Relaxed point defects in CuAu3Ti4 (Pmm2)

Each is one defect in a periodic cell, named by the atoms that it adds and removes. Nearby atoms may have rearranged, and its site needn't be the most stable one. Unless it was free, the lattice is the bulk crystal's, which may come from another functional.

One Cu vacancy (Au24Cu7Ti32), relaxed in PBEsol:
63
Lattice="0 0 -9.7706 9.1028 -5.6451 4.8853 18.2056 -22.5802 0" pbc="T T T"
Au 6.826 -8.464 -8.868
Au 2.28 -2.821 -8.874
Ti 18.206 -21.168 -8.253
Ti 13.666 -15.544 -8.208
Ti 9.103 -9.892 -8.214
Ti 4.54 -4.254 -8.208
Ti 15.914 -18.335 -6.423
Ti 11.385 -12.685 -6.421
Ti 6.833 -7.048 -6.42
Ti 2.224 -1.399 -6.39
Au 22.752 -25.394 -5.754
Au 18.206 -19.691 -5.764
Au 13.659 -14.104 -5.754
Au 9.103 -8.468 -5.771
Cu 9.103 -11.29 -5.748
Cu 4.565 -5.645 -5.723
Au 20.525 -22.58 -4.079
Au 15.93 -16.935 -4.103
Au 11.379 -11.29 -4.106
Au 6.852 -5.645 -4.091
Au 25.029 -25.404 -3.989
Au 20.482 -19.761 -3.983
Au 11.382 -14.114 -3.989
Au 2.277 -2.819 -3.983
Ti 18.206 -21.237 -3.407
Ti 9.103 -7.057 -3.368
Ti 22.768 -23.971 -3.323
Ti 18.206 -18.334 -3.329
Ti 13.642 -15.563 -3.319
Ti 13.643 -12.681 -3.323
Ti 9.103 -9.918 -3.344
Ti 4.564 -4.272 -3.319
Ti 25.085 -26.827 -1.504
Ti 20.475 -23.983 -1.535
Ti 20.475 -21.178 -1.535
Ti 15.923 -18.33 -1.536
Ti 15.923 -15.541 -1.536
Ti 11.394 -12.69 -1.538
Ti 11.394 -9.89 -1.538
Ti 6.879 -7.044 -1.504
Au 18.206 -19.757 -0.885
Au 13.649 -14.122 -0.868
Au 9.103 -8.534 -0.879
Cu 4.566 -5.645 -0.852
Au 4.557 -2.832 -0.868
Cu 0 0 -0.875
Cu 22.744 -22.58 -0.838
Cu 9.103 -11.29 -0.85
Au 20.457 -22.58 0.794
Au 15.929 -16.935 0.779
Au 11.378 -11.29 0.783
Au 6.784 -5.645 0.806
Au 25.032 -25.406 0.902
Au 15.926 -14.111 0.896
Ti 18.206 -18.307 1.542
Ti 9.103 -6.988 1.478
Ti 22.745 -23.953 1.566
Ti 13.666 -12.663 1.566
Ti 15.914 -15.535 3.348
Ti 11.385 -9.896 3.349
Ti 20.429 -21.182 3.381
Ti 6.833 -4.243 3.351
Cu 22.742 -22.58 4.033
